Relaxed structures: R-3 CaPdF6(01-12) on Cmcm Ta3N5(001)

2 cells of CaPdF6(01-12) on 3 of Ta3N5(001), with [2-201] along [310]; the film is strained by +1.9% and +1.2% in the plane and +0.0% along its normal. The learned potential PET-MAD placed the film on the substrate, for up to three pairs of terminations. DFT then relaxed up to 6 Å on each side of the interface, with the rest of the substrate held and the rest of the film rigid, and the same atoms of each slab alone.

The interface (10 Ca, 60 F, 75 N, 10 Pd and 45 Ta atoms), relaxed in r2SCAN+rVV10:
200
Lattice="5.811 5.1202 0 -5.811 5.1202 0 0 0 57.6" pbc="T T F"
N -1.94 2.02 6.743
N 1.934 2.02 6.743
N -0.003 7.14 6.743
Ta -0.003 1.461 7.008
Ta -1.94 6.581 7.008
Ta 1.934 6.581 7.008
N -1.939 4.817 7.465
N 1.935 4.817 7.465
N -0.002 9.937 7.465
Ta -1.938 3.241 8.568
Ta 1.936 3.241 8.568
Ta -0.001 8.361 8.568
N -0.001 2.507 8.678
N -1.938 7.627 8.678
N 1.936 7.627 8.678
N -1.935 4.658 10.076
N 1.939 4.658 10.076
N 0.002 9.778 10.076
N -1.938 1.987 10.48
N 1.937 1.987 10.48
N -0.001 7.107 10.48
Ta 0.002 1.381 10.677
Ta -1.935 6.501 10.677
Ta 1.939 6.501 10.677
Ta -1.937 3.752 11.89
Ta 1.937 3.752 11.89
Ta 0 8.872 11.89
N 0 3.158 12.03
N -1.937 8.278 12.03
N 1.937 8.278 12.03
N 0 0.482 12.497
N -1.937 5.602 12.497
N 1.937 5.602 12.497
Ta 0 2.016 13.841
N -1.937 2.694 13.841
N 1.937 2.694 13.841
Ta -1.937 7.136 13.841
Ta 1.937 7.136 13.841
N 0 7.814 13.841
N 0 0.482 15.185
N -1.937 5.602 15.185
N 1.937 5.602 15.185
N 0 3.158 15.653
N -1.937 8.278 15.653
N 1.937 8.278 15.653
Ta -1.937 3.752 15.793
Ta 1.937 3.752 15.793
Ta 0 8.872 15.793
Ta 0 1.369 17.026
Ta -1.937 6.489 17.026
Ta 1.937 6.489 17.026
N -1.937 1.963 17.166
N 1.937 1.963 17.166
N 0 7.083 17.166
N -1.937 4.639 17.633
N 1.937 4.639 17.633
N 0 9.759 17.633
N 0 2.426 18.977
Ta -1.937 3.104 18.977
Ta 1.937 3.104 18.977
N -1.937 7.547 18.977
N 1.937 7.547 18.977
Ta 0 8.224 18.977
N -1.937 4.639 20.321
N 1.937 4.639 20.321
N 0 9.759 20.321
N -1.937 1.963 20.789
N 1.937 1.963 20.789
N 0 7.083 20.789
Ta 0 1.369 20.929
Ta -1.937 6.489 20.929
Ta 1.937 6.489 20.929
Ta -1.937 3.752 22.162
Ta 1.937 3.752 22.162
Ta 0 8.872 22.162
N 0 3.158 22.302
N -1.937 8.278 22.302
N 1.937 8.278 22.302
N 0 0.482 22.769
N -1.937 5.602 22.769
N 1.937 5.602 22.769
Ta 0 2.016 24.113
N -1.937 2.694 24.113
N 1.937 2.694 24.113
Ta -1.937 7.136 24.113
Ta 1.937 7.136 24.113
N 0 7.814 24.113
N 0 0.482 25.457
N -1.937 5.602 25.457
N 1.937 5.602 25.457
N 0 3.158 25.925
N -1.937 8.278 25.925
N 1.937 8.278 25.925
Ta -1.937 3.752 26.065
Ta 1.937 3.752 26.065
Ta 0 8.872 26.065
Ta 0.005 1.365 27.287
Ta -1.929 6.508 27.303
Ta 1.917 6.497 27.303
N -1.941 1.964 27.445
N -0.005 7.094 27.449
N 1.94 1.969 27.453
N -1.918 4.645 27.882
N 1.907 4.639 27.878
N 0.007 9.76 27.88
N 0 2.408 29.263
Ta -1.991 3.11 29.301
Ta 1.98 3.142 29.33
N -1.932 7.584 29.281
N 1.919 7.571 29.268
Ta -0.004 8.283 29.365
N -2.005 4.753 30.351
N 1.998 4.754 30.439
N -0.019 9.852 30.555
Ta -0.014 1.435 30.983
N 1.948 1.934 31.036
N -1.961 1.989 31.042
N -0.001 6.966 30.971
Ta -1.939 6.467 31.136
Ta 1.928 6.476 31.136
F -1.677 8.169 32.613
F 0 2.791 32.664
F 1.63 8.279 32.692
F -1.803 5.543 32.909
F 1.963 5.759 33.014
F 4.933 5.609 33.509
F -4.102 6.176 33.831
Pd -0.028 7.975 33.85
Ca 3.074 4.313 34.275
Pd 0.126 1.937 34.405
Ca -3.01 4.274 34.367
F -1.47 2.824 34.956
F -1.44 7.836 35.149
F 1.198 3.394 35.166
F 1.278 7.87 35.329
F 0.337 1.041 36.09
F -2.426 5.643 36.124
F 3.344 5.64 36.122
F -3.022 3.37 37.265
F 2.773 3.354 37.3
F -0.403 4.231 37.27
F -0.442 9.239 37.325
Ca 0.824 7.463 37.758
Ca 0.806 2.371 37.852
Pd -2.09 4.926 37.859
Pd 3.719 4.912 37.861
F -3.76 5.659 38.444
F 2.051 5.658 38.444
F -1.132 1.346 38.476
F -1.132 6.466 38.476
F -1.769 4.087 39.533
F 4.042 4.087 39.533
F 1.117 3.208 39.917
F 1.117 8.328 39.917
F 0.478 0.835 40.976
F 0.478 5.955 40.976
F -2.706 6.761 41.005
F 3.105 6.761 41.005
Pd 1.436 2.369 41.608
Ca -1.471 4.931 41.607
Ca 4.34 4.931 41.607
Pd 1.436 7.49 41.608
F -0.233 3.098 42.208
F -3.417 3.906 42.239
F 2.394 3.906 42.239
F -0.233 8.219 42.208
F -4.053 6.647 43.297
F 1.758 6.647 43.297
F -1.168 5.768 43.681
F 4.643 5.768 43.681
F -1.807 3.395 44.739
F -1.807 8.515 44.739
F 0.82 4.201 44.769
F 0.82 9.322 44.769
Ca 2.055 2.371 45.371
Pd -0.848 4.929 45.372
Pd 4.963 4.929 45.372
Ca 2.055 7.491 45.371
F 0.126 1.332 46.018
F -2.509 5.673 45.979
F 3.302 5.673 45.979
F 0.126 6.452 46.018
F -0.536 4.063 47.051
F -0.536 9.183 47.051
F -3.453 3.225 47.445
F 2.358 3.225 47.445
F -1.47 1.651 48.571
F -4.135 6.015 48.608
F 1.676 6.015 48.608
F -1.47 6.772 48.571
Ca -0.244 4.93 49.05
Ca 5.566 4.93 49.05
Pd 2.689 2.416 49.186
Pd 2.689 7.536 49.186
F 1.033 3.202 49.793
F -2.125 3.952 49.755
F 3.687 3.952 49.755
F 1.033 8.322 49.793
F -2.806 6.71 50.843
F 3.005 6.71 50.843

The strained slab of R-3 CaPdF6(01-12) alone (10 Ca, 60 F and 10 Pd atoms), relaxed in r2SCAN+rVV10:
80
Lattice="5.811 5.1202 0 -5.811 5.1202 0 0 0 32" pbc="T T F"
F -0.113 3.163 6.773
F -0.112 8.284 6.773
F -3.981 6.675 7.827
F 1.83 6.675 7.827
F -0.83 0.823 7.865
F -0.829 5.943 7.865
Pd 0.182 2.347 8.431
Pd 0.182 7.467 8.431
Ca -2.706 4.948 8.553
Ca 3.105 4.948 8.554
F -1.465 3.129 9.035
F 1.2 3.867 9.01
F -1.464 8.249 9.035
F 1.2 8.987 9.009
F 0.506 1.526 10.169
F 0.506 6.646 10.169
F -2.405 5.815 10.565
F 3.406 5.815 10.564
F -3.071 3.436 11.608
F 2.74 3.436 11.607
F -0.442 4.215 11.649
F -0.442 9.335 11.648
Ca 0.8 2.38 12.216
Pd -2.101 4.958 12.247
Pd 3.71 4.958 12.247
Ca 0.8 7.5 12.216
F -3.77 5.685 12.838
F 2.041 5.685 12.838
F -1.143 1.372 12.87
F -1.143 6.492 12.87
F -1.779 4.113 13.927
F 4.032 4.113 13.927
F 1.107 3.234 14.311
F 1.107 8.355 14.311
F 0.467 0.861 15.37
F 0.467 5.981 15.37
F -2.716 6.788 15.4
F 3.095 6.788 15.4
Pd 1.426 2.396 16.002
Ca -1.482 4.957 16.002
Ca 4.329 4.957 16.002
Pd 1.426 7.516 16.002
F -0.244 3.125 16.602
F -3.427 3.932 16.634
F 2.384 3.932 16.634
F -0.244 8.245 16.602
F 1.747 1.553 17.691
F 1.747 6.673 17.691
F -1.178 5.794 18.075
F 4.633 5.794 18.075
F -1.817 3.421 19.134
F -1.817 8.541 19.134
F 0.81 4.228 19.164
F 0.81 9.348 19.164
Ca 2.045 2.397 19.765
Pd -0.859 4.956 19.766
Pd 4.952 4.956 19.766
Ca 2.045 7.517 19.765
F 0.115 1.358 20.412
F -2.519 5.7 20.374
F 3.292 5.7 20.374
F 0.115 6.478 20.412
F -0.547 4.09 21.445
F -0.546 9.21 21.445
F -3.463 3.252 21.84
F 2.348 3.252 21.84
F -1.48 1.678 22.965
F -4.146 6.041 23.002
F 1.666 6.041 23.002
F -1.48 6.798 22.965
Ca -0.255 4.957 23.445
Ca 5.556 4.957 23.445
Pd 2.679 2.442 23.581
Pd 2.679 7.563 23.581
F -2.135 3.979 24.15
F 3.676 3.979 24.15
F 1.023 3.228 24.188
F 1.023 8.348 24.188
F -2.817 6.736 25.237
F 2.994 6.736 25.237
